Relaxed crystal structures

Ca3SbAs (Pmmn), relaxed in r2SCAN+rVV10:
{"group": "Pmmn", "origin": 2, "cell": {"a": 4.525, "b": 7.194, "c": 9.097}, "sites": [["Ca", "2a", 0.25, 0.25, 0.0707], ["Ca", "4e", 0.25, 0.0124, 0.6632], ["Sb", "2b", 0.25, 0.75, 0.1505], ["As", "2a", 0.25, 0.25, 0.3941]]}

PbDy2Te4 (P2/m), relaxed in r2SCAN+rVV10:
{"group": "P2/m", "cell": {"a": 7.513, "b": 4.383, "c": 7.835, "beta": 107.82}, "sites": [["Pb", "1a", 0, 0, 0], ["Dy", "1f", 0, 0.5, 0.5], ["Dy", "1g", 0.5, 0, 0.5], ["Te", "2m", 0.2466, 0, 0.7336], ["Te", "2n", 0.2627, 0.5, 0.2602]]}

PbDy2Te4 (Pnma), relaxed in r2SCAN+rVV10:
{"group": "Pnma", "cell": {"a": 13.798, "b": 4.349, "c": 15.765}, "sites": [["Pb", "4c", 0.7338, 0.25, 0.6809], ["Dy", "4c", 0.4093, 0.25, 0.0846], ["Dy", "4c", 0.4437, 0.25, 0.616], ["Te", "4c", 0.2032, 0.25, 0.1678], ["Te", "4c", 0.1264, 0.25, 0.4544], ["Te", "4c", 0.5424, 0.25, 0.7864], ["Te", "4c", 0.4047, 0.25, 0.4263]]}
